Relaxed crystal structures

Na2Pb2TeSe2 (R3m), relaxed in r2SCAN+rVV10:
{"group": "R3m", "cell": {"a": 4.615, "c": 33.294}, "sites": [["Se", "3a", 0, 0, 0], ["Pb", "3a", 0, 0, 0.384], ["Pb", "3a", 0, 0, 0.6189], ["Se", "3a", 0, 0, 0.2329], ["Te", "3a", 0, 0, 0.7731], ["Na", "3a", 0, 0, 0.1461], ["Na", "3a", 0, 0, 0.8735]]}

Na2SrPbSnTeSe3 (R3m), relaxed in r2SCAN+rVV10:
{"group": "R3m", "cell": {"a": 4.518, "c": 44.058}, "sites": [["Se", "3a", 0, 0, 0], ["Pb", "3a", 0, 0, 0.7062], ["Te", "3a", 0, 0, 0.4168], ["Sn", "3a", 0, 0, 0.1251], ["Se", "3a", 0, 0, 0.8292], ["Sr", "3a", 0, 0, 0.5355], ["Se", "3a", 0, 0, 0.2422], ["Na", "3a", 0, 0, 0.9329], ["Na", "3a", 0, 0, 0.3102]]}

HgZn4Te3Se2 (P1), relaxed in r2SCAN+rVV10:
{"group": "P1", "cell": {"a": 7.357, "b": 7.316, "c": 5.997, "alpha": 65.94, "beta": 65.83, "gamma": 80.51}, "sites": [["Hg", "1a", 0.015, 0.995, 0.008], ["Zn", "1a", 0.5871, 0.7801, 0.8152], ["Zn", "1a", 0.229, 0.6021, 0.5828], ["Zn", "1a", 0.789, 0.4037, 0.4179], ["Zn", "1a", 0.4101, 0.1971, 0.1642], ["Se", "1a", 0.3278, 0.888, 0.1557], ["Te", "1a", 0.9037, 0.6796, 0.9393], ["Se", "1a", 0.5019, 0.497, 0.7487], ["Te", "1a", 0.1159, 0.3123, 0.5156], ["Te", "1a", 0.6815, 0.098, 0.3751]]}

Li2In2TeSe3 (Pm), relaxed in r2SCAN+rVV10:
{"group": "Pm", "cell": {"a": 6.91, "b": 3.997, "c": 6.992, "beta": 109.18}, "sites": [["In", "1a", 0.005, 0, 0], ["In", "1b", 0.509, 0.5, 1.0076], ["Li", "1b", 0.0484, 0.5, 0.5292], ["Li", "1a", 0.4872, 0, 0.5123], ["Te", "1a", 0.7647, 0, 0.2745], ["Se", "1b", 0.2513, 0.5, 0.2357], ["Se", "1a", 0.2632, 0, 0.7665], ["Se", "1b", 0.7565, 0.5, 0.7663]]}

LiInSe2 (R-3m), no spin, relaxed in r2SCAN+rVV10:
{"group": "R-3m", "cell": {"a": 3.909, "c": 19.355}, "sites": [["Li", "3a", 0, 0, 0], ["In", "3b", 0, 0, 0.5], ["Se", "6c", 0, 0, 0.2484]]}
